Relaxed surfaces of AlGeLaSrO6 (F-43m)

Miller indices refer to the conventional cell with roughly a = 7.6 Å. A slab's termination, or an adsorbate's site, needn't be the most stable one. Unless it was free, the lattice is the bulk crystal's, which may come from another functional.

A (211) slab (7 Al, 7 Ge, 7 La, 42 O and 7 Sr atoms), relaxed in r2SCAN with the first 26 atoms held:
70
Lattice="5.3705 0 0 0 13.1549 0 0 0 26.4978" pbc="T T F"
Ge 0 2.192 11.699
La 0 5.481 11.699
O 2.685 5.485 11.693
Al 0 8.77 11.699
Sr 0 12.059 11.699
O 2.685 12.055 11.704
O 1.338 3.285 12.471
O 4.033 3.285 12.471
O 1.347 9.87 12.477
O 4.023 9.87 12.477
O 0 1.1 13.243
La 2.685 1.096 13.249
Al 2.685 4.385 13.249
Sr 2.685 7.674 13.249
Ge 2.685 10.962 13.249
O 0 7.67 13.254
O 1.338 5.485 14.027
O 4.033 5.485 14.027
O 1.347 12.055 14.021
O 4.023 12.055 14.021
Al 0 0 14.799
Sr 0 3.289 14.799
O 2.685 3.285 14.805
Ge 0 6.577 14.799
La 0 9.866 14.799
O 2.685 9.87 14.794
O 5.354 10.033 7.419
O 0.037 3.325 7.561
La 0.203 1.327 8.475
Sr 5.362 7.789 8.467
O 2.474 1.268 8.659
Al 0.012 4.487 8.797
O 2.701 7.926 8.75
Ge 0.011 11.049 8.755
O 1.326 5.537 9.312
O 4.034 5.496 9.307
O 1.438 11.929 9.302
O 4.092 12.135 9.258
Al 2.701 0.076 10.025
Ge 2.691 6.623 10.049
O 5.321 9.835 10.13
O 0.031 3.302 10.168
Sr 2.711 3.289 10.156
La 2.683 9.784 10.225
O 4.017 1.135 10.914
O 4.059 7.635 10.945
O 1.342 7.682 10.94
O 1.3 1.068 10.958
O 1.324 7.694 15.543
O 4.065 7.724 15.539
O 1.305 1.117 15.561
O 4.028 1.068 15.611
O 5.341 5.507 16.347
Sr 2.7 12.064 16.305
Ge 2.697 2.179 16.434
La 2.679 5.592 16.367
O 0.025 12.071 16.351
Al 2.688 8.681 16.479
O 4.083 3.193 17.216
O 1.372 3.318 17.178
O 1.342 9.868 17.224
O 4.019 9.9 17.222
Al 0.002 4.307 17.712
O 2.696 7.377 17.744
Ge 0.007 10.878 17.74
O 2.529 0.961 17.814
La 0.131 1.015 17.857
Sr 5.359 7.447 18.198
O 5.36 5.322 19.029
O 0.015 12.031 18.99

A (110) slab (4 Al, 4 Ge, 4 La, 24 O and 4 Sr atoms), relaxed in r2SCAN:
40
Lattice="5.3705 0 0 0 7.595 0 0 0 26.3905" pbc="T T F"
O 3.824 0.138 8.145
O 3.93 3.684 8.066
Sr 2.739 5.708 8.91
O 0.28 1.899 9.129
La 2.775 1.865 9.092
O 5.37 5.697 9.151
Al 5.206 0.007 9.273
Ge 5.236 3.789 9.263
O 1.443 3.905 10.269
O 1.451 7.491 10.319
O 4.15 0.072 10.738
O 4.141 3.717 10.708
O 2.575 1.888 11.835
Al 2.662 3.793 11.834
La 0.026 5.698 11.823
O 2.798 5.701 11.841
Ge 2.659 7.593 11.835
Sr 0.014 1.895 11.923
O 1.212 3.88 13.04
O 1.226 7.506 13.045
O 3.911 3.708 13.345
O 3.897 0.083 13.35
O 0.112 1.903 14.55
Sr 2.699 5.692 14.468
La 2.712 1.901 14.567
Ge 5.345 3.795 14.556
O 5.261 5.685 14.556
Al 5.347 7.59 14.556
O 1.464 3.87 15.653
O 1.455 7.515 15.683
O 4.128 0.108 16.121
O 4.136 3.694 16.072
Al 2.521 3.805 17.118
Ge 2.551 7.586 17.127
O 2.685 1.9 17.239
La 0.089 5.662 17.299
O 2.965 5.697 17.261
Sr 0.053 1.911 17.481
O 1.139 3.936 18.246
O 1.244 7.481 18.325

A (211) slab (7 Al, 7 Ge, 7 La, 42 O and 7 Sr atoms), relaxed in r2SCAN with the first 30 atoms held:
70
Lattice="5.3705 0 0 0 13.1549 0 0 0 27.2646" pbc="T T F"
Ge 2.685 2.192 11.693
O 0 5.485 11.687
La 2.685 5.481 11.693
Al 2.685 8.77 11.693
O 0 12.055 11.699
Sr 2.685 12.059 11.693
O 1.347 3.285 12.465
O 4.023 3.285 12.465
O 1.338 9.87 12.471
O 4.033 9.87 12.471
La 0 1.096 13.243
O 2.685 1.1 13.238
Al 0 4.385 13.243
Sr 0 7.674 13.243
O 2.685 7.67 13.249
Ge 0 10.962 13.243
O 1.347 5.485 14.021
O 4.023 5.485 14.021
O 1.338 12.055 14.016
O 4.033 12.055 14.016
Al 2.685 0 14.794
O 0 3.285 14.799
Sr 2.685 3.289 14.794
Ge 2.685 6.577 14.794
O 0 9.87 14.788
La 2.685 9.866 14.794
O 1.338 1.1 15.572
O 4.033 1.1 15.572
O 1.347 7.67 15.566
O 4.023 7.67 15.566
O 1.458 10.181 7.803
O 3.912 10.181 7.803
Sr 2.685 8.064 8.328
O 0 7.801 8.667
Ge 2.685 11.158 8.695
Al 2.685 4.587 8.992
O 1.274 5.432 9.214
O 4.096 5.432 9.214
O 1.343 12.195 9.414
O 4.027 12.195 9.414
La 0 9.975 9.764
O 2.685 3.278 10.065
Ge 0 6.702 10.05
O 2.685 9.874 10.155
Sr 0 3.277 10.27
Al 0 13.093 10.262
O 1.398 7.54 10.946
O 3.973 7.54 10.946
O 1.258 1.198 10.984
O 4.112 1.198 10.984
La 0 5.606 16.302
Ge 0 2.152 16.41
Al 0 8.735 16.363
O 2.685 12.046 16.371
Sr 0 12.085 16.356
O 2.685 5.604 16.529
O 1.289 3.392 17.154
O 4.082 3.392 17.154
O 1.331 9.808 17.151
O 4.039 9.808 17.151
Al 2.685 4.222 17.61
O 0 7.476 17.835
La 2.685 0.709 17.897
O 0 1.11 17.851
Sr 2.685 7.756 17.916
Ge 2.685 10.83 18.055
O 1.371 11.928 18.695
O 3.999 11.928 18.695
La 0 10.167 19.266
O 2.685 9.623 19.467

A (100) slab (3 Al, 3 Ge, 3 La, 18 O and 3 Sr atoms), relaxed in r2SCAN with the first 10 atoms held:
30
Lattice="5.3705 0 0 0 5.3705 0 0 0 25.1405" pbc="T T F"
Ge 0 0 11.617
O 1.338 1.338 11.617
O 4.033 1.338 11.617
Al 2.685 2.685 11.617
O 1.338 4.033 11.617
O 4.033 4.033 11.617
O 0 0 13.509
La 2.685 0 13.516
Sr 0 2.685 13.516
O 2.685 2.685 13.523
O 1.334 1.373 7.837
O 4.037 1.373 7.837
O 1.334 3.998 7.837
O 4.037 3.998 7.837
Al 0 0 7.877
Ge 2.685 2.685 7.895
La 0 2.685 9.53
Sr 2.685 0 9.585
O 0 0 9.739
O 2.685 2.685 9.747
Al 0 0 15.419
Ge 2.685 2.685 15.408
O 1.338 1.356 15.476
O 4.032 1.356 15.476
O 1.338 4.015 15.476
O 4.032 4.015 15.476
La 0 2.685 17.126
Sr 2.685 0 17.248
O 0 0 17.386
O 2.685 2.685 17.365

A (210) slab (7 Al, 7 Ge, 7 La, 42 O and 7 Sr atoms), relaxed in r2SCAN with the first 30 atoms held:
70
Lattice="7.595 0 0 -3.7975 8.4914 0 0 0 28.368" pbc="T T F"
Al 0 1.698 12.063
O 1.906 1.698 12.063
Ge 3.797 1.698 12.063
O 5.689 1.698 12.063
O 0 5.941 12.069
O 3.797 5.947 12.057
O 0 3.403 12.915
O 3.797 3.39 12.909
Sr -1.899 7.642 12.912
La 1.899 7.642 12.912
O 0 0.846 13.767
O 3.797 0.852 13.755
O -1.892 5.095 13.761
Ge 0 5.095 13.761
O 1.892 5.095 13.761
Al 3.797 5.095 13.761
La 1.899 2.547 14.61
Sr 5.696 2.547 14.61
O 0 6.787 14.607
O 3.797 6.799 14.613
Ge 0 0 15.459
O 1.892 0 15.459
Al 3.797 0 15.459
O 5.703 0 15.459
O 0 4.249 15.453
O 3.797 4.243 15.465
O 0 1.692 16.305
O 3.797 1.704 16.311
La -1.899 5.944 16.308
Sr 1.899 5.944 16.308
O 3.64 1.711 8.146
O 1.287 3.017 8.068
O 5.793 3.303 8.52
O 3.872 7.962 8.74
Al 4.017 3.312 8.771
Ge -0.109 3.586 8.839
La 1.852 0.922 9.307
Sr 5.697 0.788 9.407
O 3.803 5.02 9.469
O -0.028 5.157 9.581
Ge 3.791 6.858 10.145
O -0.014 2.528 10.344
O -1.868 6.832 10.373
O 1.858 6.865 10.382
O 3.822 2.699 10.484
Al -0.006 6.732 10.479
O 3.799 0.034 11.087
Sr 1.949 4.328 11.161
La 5.586 4.362 11.215
O 3.74 8.448 11.341
Al -0.04 3.283 17.121
Ge 3.812 3.359 17.147
O -0.024 7.713 17.122
O 1.871 3.474 17.188
O 5.71 3.461 17.192
O 3.824 7.7 17.273
O 3.819 5.039 18.033
La 5.357 0.578 18.1
Sr 1.931 0.866 18.06
O -0.071 5.328 18.143
Al 3.819 6.655 18.693
O 3.783 2.568 18.854
O 0.074 2.67 18.932
O -2.163 6.712 19.334
O 2.237 6.75 19.328
La 1.703 4.277 19.524
Ge -0.325 6.644 19.471
Sr 5.736 4.006 19.628
O -0.018 8.326 19.699
O -0.04 5.409 20.708
